Relaxed point defects in Ag2Te3O8 (P-1)

Each is one defect in a periodic cell, named by the atoms that it adds and removes. Nearby atoms may have rearranged, and its site needn't be the most stable one. Unless it was free, the lattice is the bulk crystal's, which may come from another functional.

Te in place of one O atom (Ag12O47Te19, charge +3, atomic moments summing to 0.8 μB), loosely relaxed in r2SCAN:
78
Lattice="3.5042 -6.3289 -7.1632 7.1426 -1.59 7.1634 -2.2932 -9.5056 7.1619" pbc="T T T"
O 3.773 -6.194 -5.201
Te 3.69 -7.155 -3.532
O 5.573 -6.993 -3.316
O 3.206 -5.532 -2.656
O 3.721 -8.182 -1.869
Te 6.848 -6.366 -1.754
O 2.609 -12.427 -1.391
O 1.382 -4.228 -1.163
Te 3.232 -4.334 -0.803
O 5.704 -6.961 -0.276
O 0.387 -1.981 -0.053
O 4.85 -9.566 -0.019
Te 3.91 -7.831 0.033
Te 0.044 -0.034 0.012
O 3.183 -6.011 0.115
O 8.835 -8.307 0.195
O 2.199 -8.482 0.297
Te 4.505 -11.241 0.877
O 2.56 -3.607 0.963
Te 0.26 -3.492 1.094
O 6.459 -11.527 1.165
O 5.108 -3.217 1.225
O 2.376 -11.124 1.323
Ag 7.509 -7.005 1.477
Ag 0.015 -6.798 1.556
O 4.352 -7.573 1.888
Te 1.006 -10.087 2.097
Te 3.768 -2.266 2.149
Te 7.599 -10.226 2.26
Ag 2.832 -5.564 2.522
O 4.737 -10.276 2.646
Ag 6.438 -13.543 2.657
O 0.684 -2.56 2.731
Ag 0.722 -13.376 2.766
O 2.344 -8.928 3.286
O 9.016 -9.192 3.438
Te 3.646 -13.21 3.462
Te 4.172 -8.659 3.537
O 0.714 -5.981 3.476
O 7.571 -6.036 3.494
O 0.795 -11.211 3.616
O 3.646 -3.489 3.573
O 7.483 -11.439 3.708
O 6.004 -8.322 3.807
O -0.758 -8.242 3.772
O 3.656 -6.955 4.406
O 7.447 -14.97 4.461
Ag 1.544 -3.877 4.634
Ag 8.077 -3.905 4.587
Ag 5.578 -11.666 4.874
Te 7.325 -7.222 4.911
Te 0.519 -7.095 4.97
O 3.555 -14.229 5.162
O 4.081 -9.691 5.202
Ag 1.44 -10.454 5.548
Ag 4.547 -2.914 5.488
Ag 8.355 -10.697 5.609
O 5.97 -6.203 5.82
O 1.779 -5.765 6.044
Te 3.969 -6.026 6.076
Te 7.733 -14.072 6.193
O 5.701 -14.646 6.498
O -0.438 -9.246 6.892
O 6.135 -9.061 6.909
O 4.91 -11.457 7.089
Te 4.339 -9.466 7.149
O 3.776 -7.559 7.175
O 8.082 -15.519 7.364
O 2.532 -9.917 7.398
O 6.905 -13.053 8.276
Te 4.877 -12.976 8.289
O 5.46 -4.883 8.507
Ag 0.877 -8.596 8.591
O 4.527 -9.195 9.101
O 5.146 -11.902 9.885
O 2.76 -10.688 10.5
Te 4.577 -10.247 10.732
O 4.568 -11.279 12.388

Te in place of one O atom (Ag12O47Te19, charge -3, atomic moments summing to 0.9 μB), loosely relaxed in r2SCAN:
78
Lattice="3.5042 -6.3289 -7.1632 7.1426 -1.59 7.1634 -2.2932 -9.5056 7.1619" pbc="T T T"
O 3.581 -5.764 -5.44
Te 3.72 -7.159 -3.571
O 5.807 -7.394 -2.828
O 3.315 -5.401 -2.594
O 3.443 -8.119 -1.832
Te 6.7 -6.113 -1.765
O 2.775 -12.592 -1.318
O 1.446 -4.188 -1.203
O 5.484 -4.905 -0.888
Te 3.46 -4.399 -0.924
O 5.671 -7.422 -0.186
Te 10.554 -7.884 -0.055
O 4.496 -9.742 -0.049
Te 3.83 -7.877 0.034
O 3.158 -6.018 0.079
O 8.738 -8.407 0.189
O 0.591 -1.832 0.296
O 2.081 -8.405 0.411
Te 4.443 -11.336 1.014
O 6.462 -11.458 1.089
O 2.466 -3.659 1.127
Te 0.382 -3.539 1.133
O 2.375 -11.105 1.393
Ag 7.074 -6.964 1.517
Ag 0.1 -6.764 1.599
O 4.164 -7.574 1.947
Te 1.011 -10.101 2.207
Te 7.682 -10.095 2.224
Te 3.717 -2.311 2.201
Ag 6.524 -13.551 2.42
Ag 2.824 -5.577 2.536
Ag 0.504 -13.379 2.58
O 4.749 -10.239 2.637
O 0.585 -2.922 2.909
Te 3.915 -13.75 3.312
O 2.389 -9.03 3.439
O 8.942 -9.005 3.378
O 7.617 -6.008 3.436
Te 4.214 -8.618 3.574
O 0.797 -6.159 3.554
O 3.704 -3.595 3.586
O 0.863 -11.273 3.686
O 7.48 -11.24 3.698
O 6.031 -8.221 3.724
O -0.589 -8.409 3.786
O 7.611 -14.446 4.239
O 3.668 -6.974 4.475
Ag 5.415 -11.879 4.608
Ag 1.479 -3.974 4.734
Ag 8.188 -3.855 4.679
Te 0.572 -7.353 5.001
Te 7.407 -7.095 4.955
O 4.287 -9.684 5.197
Ag 1.724 -10.72 5.546
Ag 4.415 -2.92 5.522
Ag 8.11 -10.48 5.681
O 6.003 -6.119 5.753
Te 7.849 -13.83 5.988
O 1.896 -5.878 6.065
O 5.811 -13.64 6.212
Te 3.887 -5.941 6.151
O 7.555 -15.57 6.714
O -0.608 -9.07 6.654
O 6.283 -8.962 6.883
O 5.064 -11.34 7.083
Te 4.493 -9.449 7.141
O 3.901 -7.531 7.209
O 2.683 -9.922 7.281
Te 5.005 -12.993 8.077
Ag 0.955 -8.73 8.249
O 2.753 -12.625 8.332
O 6.951 -13.074 8.424
O 5.493 -4.827 8.509
O 4.675 -9.247 9.036
O 5.115 -11.919 9.823
O 2.674 -10.647 10.505
Te 4.569 -10.323 10.742
O 4.504 -11.601 12.385

O in place of one Ag atom (Ag11O49Te18, charge +1), loosely relaxed in r2SCAN:
78
Lattice="3.5042 -6.3289 -7.1632 7.1426 -1.59 7.1634 -2.2932 -9.5056 7.1619" pbc="T T T"
O 3.92 -6.072 -5.256
Te 3.761 -7.065 -3.577
O 5.611 -6.773 -3.33
O 3.29 -5.355 -2.749
O 3.698 -8.104 -1.927
O 2.797 -12.569 -1.392
O 1.461 -4.311 -1.167
Te 3.448 -4.407 -1.03
O 5.772 -7.413 -0.283
O 4.529 -9.797 -0.045
Te 3.966 -7.897 0.005
O 3.394 -5.982 0.035
O 0.543 -1.927 -0.031
O 2.175 -8.323 0.291
O 8.878 -8.319 0.274
Te 4.495 -11.367 1.062
O 6.499 -11.372 1.073
Te 0.414 -3.447 1.102
O 2.525 -3.605 1.154
O 2.385 -11.171 1.313
O 5.11 -3.28 1.331
Ag 0.057 -6.875 1.547
Ag 6.846 -6.904 1.582
O 4.29 -7.659 1.923
Te 1.01 -10.18 2.131
Te 7.668 -10.18 2.24
Te 3.731 -2.329 2.203
Ag 0.224 -13.45 2.483
Ag 2.945 -5.572 2.496
O 4.699 -10.386 2.746
O 0.772 -2.45 2.749
O 5.567 -13.207 3.22
O 2.353 -9.013 3.35
O 9.088 -8.953 3.344
O 4.636 -14.165 3.367
O 0.824 -6.114 3.45
O 7.518 -6.094 3.493
O 0.836 -11.312 3.64
Te 4.176 -8.69 3.58
O 3.586 -3.448 3.708
O 7.504 -11.229 3.781
O -0.698 -8.381 3.776
O 6.005 -8.364 3.818
O 7.604 -14.988 4.446
O 3.688 -6.992 4.426
Ag 8.121 -3.958 4.628
Ag 1.397 -3.959 4.654
Ag 5.445 -11.834 4.836
Te 0.67 -7.252 4.939
Te 7.345 -7.233 4.991
Te 4.584 -15.351 5.222
O 4.094 -9.731 5.232
Ag 1.561 -10.55 5.54
Ag 4.404 -2.729 5.601
Ag 8.216 -10.442 5.659
O 3.271 -14.187 5.833
O 6.002 -6.227 5.861
Te 7.94 -13.968 6.036
O 5.803 -13.93 5.985
O 1.876 -5.913 5.994
Te 3.915 -6.021 6.13
O -0.466 -9.118 6.798
O 6.17 -9.065 6.87
O 4.917 -11.426 7.083
Te -2.266 -9.503 7.144
O 7.878 -15.483 7.204
Te 4.371 -9.457 7.176
O 3.79 -7.583 7.189
O 2.561 -9.936 7.41
Te 4.865 -12.974 8.221
O 6.903 -13.064 8.281
Ag 0.696 -8.807 8.617
O 5.573 -4.836 8.587
O 4.69 -9.304 9.075
O 5.114 -12.005 9.89
O 2.781 -10.637 10.525
Te 4.609 -10.294 10.723
O 4.567 -11.353 12.378

O in place of one Ag atom (Ag11O49Te18, charge -1), loosely relaxed in r2SCAN:
78
Lattice="3.5042 -6.3289 -7.1632 7.1426 -1.59 7.1634 -2.2932 -9.5056 7.1619" pbc="T T T"
O 3.828 -6.106 -5.255
Te 3.752 -7.104 -3.572
O 5.57 -6.82 -3.327
O 3.289 -5.379 -2.723
O 3.65 -8.133 -1.903
O 2.802 -12.385 -1.533
Ag 7.43 -8.806 -1.507
O 1.465 -4.319 -1.133
Te 3.531 -4.422 -1.025
O 5.758 -7.498 -0.25
O 0.356 -1.959 -0.072
O 4.499 -9.844 -0.027
Te 3.958 -7.913 0.026
Te 10.501 -7.943 0.016
O 3.403 -5.983 0.065
O 2.171 -8.327 0.344
O 8.701 -8.243 0.354
O 6.472 -11.479 1.138
Te 4.465 -11.402 1.084
Te 0.423 -3.493 1.079
O 2.494 -3.526 1.11
O 5.076 -3.215 1.269
O 2.366 -11.181 1.386
Ag 6.96 -6.884 1.549
Ag 0.281 -6.831 1.522
O 4.269 -7.665 1.958
Te 3.713 -2.234 2.141
Te 1.011 -10.193 2.247
Te 7.666 -10.263 2.267
Ag 0.301 -13.48 2.506
Ag 3.037 -5.527 2.518
O 4.736 -10.39 2.741
O 0.712 -2.5 2.736
O 2.414 -9.062 3.408
O 9.072 -8.992 3.362
O 0.867 -5.976 3.453
O 7.537 -6.039 3.519
Te 4.23 -8.702 3.608
O 3.615 -3.384 3.63
O 4.734 -13.838 3.661
O 0.868 -11.323 3.752
O 7.568 -11.337 3.782
O 6.052 -8.356 3.796
O -0.744 -8.447 3.991
O 7.595 -14.904 4.434
O 3.727 -7.007 4.473
Ag 5.502 -11.869 4.718
Ag 1.46 -3.913 4.693
Ag 8.131 -3.909 4.686
Te 0.702 -7.181 4.945
Te 4.658 -15.093 5.025
Te 7.414 -7.203 4.992
O 4.211 -9.737 5.261
Ag 1.668 -10.568 5.645
Ag 8.176 -10.509 5.714
O 6.029 -6.247 5.873
O 3.272 -14.2 5.973
Te 7.973 -13.933 6.046
O 1.896 -5.953 6.076
O 5.866 -13.938 6.182
Te 3.976 -6.052 6.168
O -0.45 -9.467 6.83
O 6.309 -9.06 6.873
O 0.17 -8.205 7.058
O 8.039 -15.482 7.178
O 5.061 -11.44 7.152
Te 4.529 -9.504 7.2
O 3.909 -7.61 7.234
O 2.732 -9.957 7.469
Te 4.889 -12.996 8.256
O 6.907 -13.095 8.443
O 5.543 -4.893 8.551
Ag 1.601 -8.347 8.827
O 4.881 -9.323 9.097
O 5.041 -12.024 9.961
O 2.766 -10.493 10.418
Te 4.59 -10.279 10.757
O 4.334 -11.313 12.414

O in place of one Ag atom (Ag11O49Te18, charge -3), loosely relaxed in r2SCAN:
78
Lattice="3.5042 -6.3289 -7.1632 7.1426 -1.59 7.1634 -2.2932 -9.5056 7.1619" pbc="T T T"
O 3.993 -6.167 -5.293
Te 3.69 -7.082 -3.62
O 5.518 -6.919 -3.233
O 3.32 -5.306 -2.788
O 3.431 -7.94 -1.928
O 2.792 -12.507 -1.458
O 1.441 -4.361 -1.146
Te 3.489 -4.421 -1.027
O 4.928 -9.491 -0.338
O 5.739 -7.052 -0.239
Te 4.047 -7.892 -0.047
O 3.277 -5.996 0.035
O 0.479 -2.01 -0.046
Te 0.035 -0.045 -0.028
O 2.302 -8.508 0.334
O 8.887 -8.315 0.312
Te 4.298 -11.549 0.897
O 6.484 -11.645 1.091
Te 0.425 -3.526 1.099
O 2.462 -3.578 1.21
O 4.284 -13.285 1.335
O 5.048 -3.236 1.325
Ag 0.278 -7.008 1.487
O 2.247 -11.446 1.595
Ag 6.835 -6.735 1.595
O 4.302 -7.669 1.921
Te 7.569 -10.328 2.148
Te 3.711 -2.216 2.176
Te 1.007 -10.234 2.294
Ag 0.479 -13.446 2.508
Ag 3.068 -5.535 2.553
O 4.723 -10.413 2.667
O 0.622 -2.549 2.788
O 9.019 -8.907 3.209
O 2.392 -9.069 3.392
O 0.869 -6.182 3.426
Te 4.244 -8.765 3.53
O 7.583 -6.079 3.511
O 7.504 -11.323 3.73
O 3.599 -3.34 3.688
O 4.72 -14.045 3.788
O 0.713 -11.248 3.845
O -0.73 -8.401 3.823
O 6.072 -8.391 3.771
O 3.765 -7.057 4.404
O 7.594 -14.938 4.458
Ag 5.29 -11.993 4.468
Ag 1.398 -3.924 4.632
Ag 7.996 -3.97 4.651
Te 0.655 -7.259 4.962
Te 7.418 -7.266 4.967
Te 4.533 -15.264 5.138
O 4.215 -9.799 5.197
Ag 8.251 -10.55 5.658
Ag 4.158 -2.562 5.702
Ag 1.311 -10.433 5.827
O 6.035 -6.305 5.834
O 1.949 -5.956 5.897
O 3.218 -14.12 5.959
Te 7.852 -13.988 6.124
Te 3.947 -6.072 6.111
O 5.839 -14.04 6.283
O -0.528 -9.221 6.646
O 6.286 -9.159 6.851
O 5.045 -11.504 7.085
Te 4.486 -9.584 7.117
O 3.91 -7.667 7.134
O 7.952 -15.511 7.243
O 2.724 -10.023 7.446
Te 4.88 -13.04 8.209
O 6.862 -13.118 8.429
O 5.527 -4.921 8.507
O 4.775 -9.294 9.063
Ag 2.822 -7.645 9.368
O 5.047 -11.993 9.888
O 2.753 -10.517 10.434
Te 4.586 -10.299 10.723
O 4.392 -11.334 12.351

O in place of one Ag atom (Ag11O49Te18, charge -2, atomic moments summing to 0.9 μB), loosely relaxed in r2SCAN:
78
Lattice="3.5042 -6.3289 -7.1632 7.1426 -1.59 7.1634 -2.2932 -9.5056 7.1619" pbc="T T T"
O 3.954 -6.135 -5.282
Te 3.732 -7.072 -3.609
O 5.565 -6.856 -3.289
O 3.319 -5.324 -2.772
O 3.56 -8.006 -1.936
O 2.801 -12.487 -1.424
Ag 7.644 -8.89 -1.446
O 1.472 -4.33 -1.163
Te 3.502 -4.41 -1.038
O 5.78 -7.169 -0.286
O 4.831 -9.58 -0.216
Te 4.045 -7.886 -0.026
O 3.34 -5.981 0.027
O 0.456 -1.994 -0.05
O 2.275 -8.409 0.33
O 8.869 -8.297 0.333
Te 4.492 -11.547 0.903
O 6.488 -11.588 1.131
Te 0.361 -3.51 1.091
O 4.336 -13.35 1.23
O 2.45 -3.635 1.216
O 5.02 -3.255 1.304
O 2.271 -11.349 1.461
Ag 0.301 -6.994 1.496
Ag 6.921 -6.796 1.546
O 4.338 -7.665 1.924
Te 7.586 -10.274 2.224
Te 3.638 -2.341 2.186
Te 1.035 -10.211 2.254
Ag 0.483 -13.416 2.5
Ag 2.992 -5.619 2.516
O 4.759 -10.422 2.706
O 0.665 -2.522 2.758
O 9.05 -8.935 3.269
O 2.412 -9.043 3.378
Te 4.258 -8.764 3.542
O 0.85 -6.163 3.463
O 7.606 -6.072 3.481
O 3.603 -3.416 3.725
O 4.789 -14.015 3.77
O 0.789 -11.28 3.791
O 7.52 -11.294 3.78
O 6.079 -8.383 3.797
O -0.718 -8.41 3.87
O 3.771 -7.037 4.412
O 7.618 -14.904 4.456
Ag 5.358 -11.967 4.562
Ag 1.359 -3.929 4.654
Ag 8.062 -3.927 4.653
Te 7.448 -7.238 4.949
Te 0.646 -7.25 4.988
Te 4.579 -15.238 5.163
O 4.182 -9.761 5.227
Ag 8.259 -10.529 5.689
Ag 1.303 -10.431 5.783
O 6.061 -6.258 5.812
O 3.247 -14.129 5.939
O 1.955 -5.925 5.942
Te 7.891 -13.962 6.114
Te 4.004 -6.067 6.091
O 5.835 -13.99 6.248
O -0.53 -9.22 6.682
O 6.308 -9.134 6.835
O 4.958 -11.462 7.095
Te -2.282 -9.52 7.135
Te 4.509 -9.517 7.137
O 7.934 -15.487 7.242
O 3.961 -7.615 7.164
O 2.688 -9.885 7.456
Te 4.878 -13 8.231
O 6.848 -13.058 8.407
O 5.517 -4.89 8.543
O 4.844 -9.301 9.058
Ag 1.914 -8.626 9.137
O 5.007 -11.992 9.927
O 2.755 -10.432 10.365
Te 4.597 -10.258 10.733
O 4.35 -11.287 12.363

O in place of one Te atom (Ag12O49Te17, charge +2), loosely relaxed in r2SCAN:
78
Lattice="3.5042 -6.3289 -7.1632 7.1426 -1.59 7.1634 -2.2932 -9.5056 7.1619" pbc="T T T"
O 3.135 -6.057 -5.254
O 5.376 -6.654 -3.712
Te 3.628 -7.259 -3.549
O 3.083 -5.55 -2.72
O 3.848 -8.216 -1.91
O 2.707 -12.291 -1.453
O 1.415 -4.304 -1.184
Te 3.477 -4.512 -1.122
O 5.756 -7.486 -0.199
O 4.517 -9.854 0.014
Te 3.948 -7.948 0.023
O 3.405 -6.036 0.015
O 0.662 -2.02 0.127
O 2.143 -8.389 0.222
O 8.463 -8.293 0.705
O 9.832 -8.171 0.713
Te 4.318 -11.409 1.096
Te 0.501 -3.579 1.076
O 6.342 -11.625 1.21
O 2.534 -3.742 1.339
O 5.096 -3.269 1.407
O 2.31 -11.164 1.475
Ag 0.271 -7.119 1.496
Ag 6.715 -6.839 1.582
O 4.157 -7.695 1.947
Te 7.593 -10.35 2.228
Te 3.7 -2.222 2.178
Te 0.921 -10.192 2.304
Ag 3.074 -5.529 2.61
O 4.631 -10.441 2.761
O 0.63 -2.621 2.807
O 4.787 -13.957 3.366
O 0.944 -6.352 3.397
O 7.574 -6.042 3.386
O 2.313 -9.064 3.482
O 8.947 -9.285 3.556
Te 4.16 -8.737 3.6
O 7.416 -11.473 3.746
O 5.989 -8.379 3.747
O 0.692 -11.336 3.797
O 3.626 -3.167 3.817
O -0.7 -8.394 4.015
O 7.604 -14.891 4.4
O 3.708 -7.011 4.419
Ag 5.2 -11.95 4.641
Ag 1.631 -4.004 4.664
Te 4.56 -15.139 4.803
Te 7.389 -7.157 4.902
Te 0.477 -7.132 5.032
Ag -1.103 -11.359 5.239
O 4.153 -9.75 5.266
O 3.161 -14.168 5.642
Ag 1.753 -10.636 5.615
Ag 8.218 -10.626 5.592
O 5.97 -6.176 5.725
Ag 4.484 -2.323 5.668
O 1.825 -5.99 5.928
O 5.711 -13.982 5.994
Te 7.765 -13.876 6.095
Te 3.992 -6.084 6.096
O 0.818 -8.492 6.221
O 6.302 -9.124 6.838
O 4.997 -11.482 7.096
O 7.964 -15.322 7.201
Te 4.525 -9.552 7.191
O 3.952 -7.628 7.207
O 2.741 -10.02 7.507
Te 4.799 -12.96 8.29
O 6.879 -13.07 8.368
Ag 1.213 -8.317 8.409
O 5.459 -4.946 8.492
O 4.889 -9.292 9.122
Ag 7.247 -15.108 9.241
Ag 3.687 -7.174 9.677
O 5.166 -11.916 9.864
O 2.741 -10.456 10.33
Te 4.568 -10.309 10.808
O 4.36 -11.408 12.308

O in place of one Te atom (Ag12O49Te17, charge -2), loosely relaxed in r2SCAN:
78
Lattice="3.5042 -6.3289 -7.1632 7.1426 -1.59 7.1634 -2.2932 -9.5056 7.1619" pbc="T T T"
O 3.955 -6.14 -5.267
Te 3.792 -7.17 -3.614
O 5.595 -6.939 -3.316
O 3.258 -5.428 -2.781
O 3.59 -8.206 -1.942
O 5.499 -4.771 -1.305
O 1.358 -4.314 -1.177
Te 3.6 -4.491 -1.098
O 1.513 -13.097 -1.033
O 2.911 -12.653 -0.94
O 5.716 -7.615 -0.252
O 0.53 -1.953 -0.093
O 4.382 -9.913 -0.018
Te 3.9 -7.967 -0.013
O 3.371 -6.048 -0.023
O 1.11 -13.825 0.122
O 2.105 -8.363 0.302
O 8.917 -8.161 0.284
Te 0.437 -3.544 0.963
O 2.398 -3.719 1.131
Te 4.364 -11.418 1.152
O 6.428 -11.446 1.172
O 4.99 -3.338 1.168
O 2.367 -11.205 1.53
Ag 6.846 -6.876 1.499
Ag 0.12 -6.828 1.603
O 4.156 -7.672 1.926
Te 7.689 -10.095 2.113
Te 3.703 -2.383 2.144
Te 0.929 -10.216 2.238
Ag 0.314 -13.502 2.446
Ag 2.847 -5.636 2.449
Ag 7.011 -13.377 2.618
O 0.634 -2.578 2.685
O 4.68 -10.374 2.773
O 9.09 -8.962 3.264
O 2.315 -9.02 3.41
O 7.539 -6.069 3.433
O 4.692 -13.879 3.523
O 7.609 -11.216 3.617
Te 4.142 -8.68 3.59
O 0.729 -6.052 3.609
O 3.548 -3.535 3.643
O 0.754 -11.308 3.759
O 5.957 -8.312 3.762
O -0.836 -8.179 3.917
O 7.152 -15.028 4.235
O 3.614 -6.983 4.443
Ag 7.938 -3.927 4.523
Ag 5.637 -11.758 4.733
Ag 1.485 -3.935 4.713
Te 4.844 -14.989 5.015
Te 0.664 -7.317 4.999
Te 7.357 -7.167 4.961
O 4.125 -9.685 5.248
Ag 8.097 -10.427 5.632
Ag 4.164 -2.471 5.602
Ag 1.434 -10.557 5.713
O 5.929 -6.17 5.738
O 5.635 -13.621 6.146
O 1.829 -5.985 6.088
Te 3.892 -5.982 6.111
O -0.362 -9.22 6.806
O 6.216 -8.977 6.873
O 4.998 -11.347 7.111
Te -2.188 -9.515 7.128
Te 4.428 -9.452 7.171
O 3.883 -7.517 7.223
O 2.631 -9.871 7.454
Te 4.99 -13.008 8.07
O 5.474 -4.765 8.345
O 6.92 -13.101 8.371
Ag 0.826 -8.638 8.727
O 4.73 -9.228 9.062
O 5.156 -11.844 9.851
O 2.715 -10.86 10.448
Te 4.488 -10.242 10.729
O 4.521 -11.3 12.387

O in place of one Te atom (Ag12O49Te17, charge -4), loosely relaxed in r2SCAN:
78
Lattice="3.5042 -6.3289 -7.1632 7.1426 -1.59 7.1634 -2.2932 -9.5056 7.1619" pbc="T T T"
O 4.268 -6.348 -5.289
Te 3.874 -7.157 -3.6
O 5.704 -7.02 -3.148
O 3.494 -5.362 -2.872
O 3.491 -8.105 -1.944
O 1.606 -4.41 -1.267
Te 3.606 -4.491 -1.15
O 3.015 -12.441 -0.879
O 4.124 -9.963 -0.239
O 5.649 -7.761 -0.213
Te 3.809 -7.964 -0.012
O 3.439 -6.023 -0.043
O 0.769 -1.984 -0.045
O 9.019 -8.654 0.255
O 2.014 -8.292 0.308
Te 4.035 -11.608 0.677
O 6.729 -11.329 0.844
Te 0.532 -3.523 1.036
O 2.556 -3.74 1.197
O 5.094 -3.23 1.255
O 2.279 -11.339 1.457
Ag 6.631 -6.927 1.571
Ag 0.098 -6.783 1.667
O 4.062 -7.613 1.934
Te 7.792 -10.077 1.986
Ag 9.246 -5.916 2.079
Te 3.726 -2.342 2.183
Te 0.912 -10.273 2.253
O 4.641 -10.232 2.595
Ag 2.841 -5.646 2.564
O 0.779 -2.623 2.785
O 9.198 -8.859 3.157
O 4.755 -14.096 3.444
Ag 7.949 -13.225 3.537
O 7.579 -11.085 3.54
O 2.287 -9.084 3.451
O 7.514 -6.077 3.48
Te 4.134 -8.695 3.583
O 5.969 -8.238 3.748
O 0.614 -5.982 3.678
O 3.637 -3.525 3.66
O 0.766 -11.366 3.76
O -0.724 -8.279 3.881
Ag 5.248 -11.877 4.022
O 7.476 -15.116 4.498
O 3.623 -7.046 4.484
Ag 8.001 -4.002 4.612
Ag 1.528 -3.886 4.701
Te 4.827 -15.143 4.982
Te 7.379 -7.268 4.963
Te 0.561 -7.236 5.087
O 4.209 -9.698 5.268
Ag 4.444 -2.807 5.571
O 6.958 -12.902 5.742
Ag 1.482 -10.531 5.663
O 3.363 -14.35 5.923
O 6.151 -6.203 5.889
O 5.605 -13.367 5.96
Ag 7.532 -10.736 5.979
O 1.945 -5.883 6.091
Te 3.909 -5.897 6.259
O -0.359 -9.139 6.703
O 6.218 -8.949 6.946
Te -2.181 -9.505 7.137
O 4.968 -11.283 7.221
Te 4.408 -9.411 7.202
O 7.916 -15.692 7.328
O 3.887 -7.503 7.278
O 2.6 -9.838 7.43
Te 4.921 -12.949 8.138
O 6.842 -13.099 8.415
O 5.703 -4.873 8.521
Ag 0.829 -8.624 8.604
O 4.687 -9.24 9.117
O 5.125 -11.91 9.883
O 2.732 -10.762 10.497
Te 4.553 -10.282 10.779
O 4.604 -11.439 12.367

O in place of one Te atom (Ag12O49Te17, charge -6), loosely relaxed in r2SCAN:
78
Lattice="3.5042 -6.3289 -7.1632 7.1426 -1.59 7.1634 -2.2932 -9.5056 7.1619" pbc="T T T"
O 3.92 -6.199 -5.214
Te 3.758 -7.142 -3.567
O 5.589 -6.838 -3.298
O 3.208 -5.413 -2.766
O 3.716 -8.151 -1.893
Ag 1.378 -9.414 -1.553
Te 3.379 -4.399 -1.088
O 1.429 -4.294 -1.125
O 2.967 -11.361 -0.887
O 5.735 -7.31 -0.267
Te 3.969 -7.861 0.049
O 3.268 -5.992 -0.023
O 0.588 -1.946 -0.01
O 4.74 -9.685 0.113
O 8.95 -8.427 0.22
O 2.231 -8.476 0.267
Te 4.184 -11.35 0.918
Te 0.455 -3.484 1.064
O 2.487 -3.619 1.189
O 6.481 -11.597 1.276
O 5.057 -3.324 1.25
Ag 4.191 -14.818 1.549
Ag 6.755 -6.872 1.607
O 2.353 -11.21 1.661
Ag -0.154 -6.655 1.707
O 4.172 -7.592 1.919
Te 7.628 -10.259 2.141
Te 3.808 -2.288 2.136
Te 0.908 -10.159 2.328
Ag 6.948 -13.523 2.419
Ag 2.719 -5.553 2.444
O 4.621 -10.348 2.696
O 0.729 -2.543 2.774
O 9.09 -9.058 3.361
O 4.828 -14.038 3.511
O 2.141 -9.104 3.491
O 7.582 -6.22 3.508
O -0.658 -8.389 3.606
O 0.442 -5.656 3.632
O 7.618 -11.353 3.662
Te 4.092 -8.763 3.655
O 6.257 -8.534 3.742
O 3.645 -3.4 3.665
O 0.629 -11.331 3.767
O 3.621 -6.401 4.274
O 8.617 -14.068 4.377
O 7.65 -15.132 4.515
Ag 5.597 -11.852 4.614
Ag 7.871 -4.106 4.595
Ag 1.701 -3.804 4.81
Te 7.302 -7.451 4.95
Te 4.632 -15.085 5.065
Te -0.157 -6.551 5.174
O 4.18 -10.139 5.308
Ag 4.484 -2.746 5.561
O 3.124 -14.198 5.74
Ag 1.348 -10.492 5.683
O 5.958 -6.379 5.749
O 5.589 -13.652 6.086
Te 3.817 -5.973 6.056
O 1.825 -5.875 6.139
O 3.64 -7.761 6.844
O -0.324 -9.249 6.918
O 6.127 -8.974 6.96
Te 4.367 -9.598 7.123
Te -2.199 -9.442 7.144
O 8.119 -15.562 7.207
O 5.18 -11.378 7.333
O 2.597 -10.093 7.491
Te 5.076 -13.159 7.987
O 6.934 -13.196 8.322
O 5.581 -4.876 8.506
O 4.538 -9.256 9.071
Ag 7.202 -15.264 9.365
O 5.048 -12.117 9.888
O 2.808 -10.695 10.586
Te 4.68 -10.439 10.663
O 4.725 -11.412 12.366

O in place of one Te atom (Ag12O49Te17, charge +1, atomic moments summing to 0.9 μB), loosely relaxed in r2SCAN:
78
Lattice="3.5042 -6.3289 -7.1632 7.1426 -1.59 7.1634 -2.2932 -9.5056 7.1619" pbc="T T T"
O 3.196 -6.029 -5.251
O 5.39 -6.636 -3.703
Te 3.634 -7.23 -3.558
O 3.091 -5.519 -2.723
Ag 1.164 -1.889 -1.952
O 3.854 -8.196 -1.926
O 2.708 -12.314 -1.437
O 1.418 -4.299 -1.171
Te 3.48 -4.503 -1.11
O 5.74 -7.474 -0.189
O 4.51 -9.857 -0.006
Te 3.941 -7.949 0.012
O 3.383 -6.038 0.012
O 0.704 -2.013 0.109
O 2.143 -8.394 0.206
O 8.51 -8.262 0.717
O 9.862 -8.192 0.727
Te 4.332 -11.412 1.08
Te 0.516 -3.572 1.062
O 6.355 -11.591 1.168
O 2.535 -3.738 1.339
Ag 0.368 -7.057 1.433
O 5.096 -3.283 1.419
O 2.311 -11.153 1.454
Ag 6.667 -6.768 1.609
O 4.115 -7.714 1.953
Te 7.601 -10.344 2.213
Te 3.706 -2.234 2.204
Te 0.933 -10.193 2.306
Ag 3.044 -5.56 2.597
O 4.631 -10.434 2.749
O 0.641 -2.581 2.775
O 4.791 -13.951 3.393
O 0.926 -6.337 3.424
O 7.602 -6.019 3.408
O 8.959 -9.254 3.533
O 2.299 -9.087 3.499
Te 4.155 -8.741 3.606
O 7.437 -11.485 3.702
O 5.982 -8.354 3.735
O 0.69 -11.38 3.756
O 3.613 -3.181 3.828
O -0.682 -8.413 4.001
O 7.61 -14.918 4.431
O 3.687 -7.025 4.426
Ag 5.259 -11.917 4.667
Ag 1.61 -4.005 4.662
Te 4.567 -15.135 4.821
Te 7.382 -7.152 4.905
Te 0.481 -7.143 5.037
O 4.148 -9.759 5.259
Ag 1.727 -10.699 5.624
Ag 8.185 -10.64 5.6
O 3.168 -14.172 5.675
O 5.96 -6.18 5.728
Ag 4.483 -2.276 5.677
O 5.718 -13.986 6.025
O 1.82 -6.014 5.959
Te 7.771 -13.854 6.088
Te 3.964 -6.093 6.105
O 0.788 -8.502 6.235
O 6.269 -9.101 6.831
O 5.012 -11.483 7.112
O 7.977 -15.296 7.221
Te 4.508 -9.554 7.197
O 3.915 -7.633 7.212
O 2.747 -10.048 7.519
Te 4.785 -12.975 8.283
O 6.879 -13.1 8.356
Ag 1.165 -8.364 8.422
O 5.466 -4.92 8.452
O 4.882 -9.31 9.133
Ag 7.219 -15.092 9.194
Ag 3.621 -7.22 9.656
O 5.165 -11.946 9.87
O 2.756 -10.482 10.366
Te 4.591 -10.318 10.802
O 4.398 -11.405 12.316
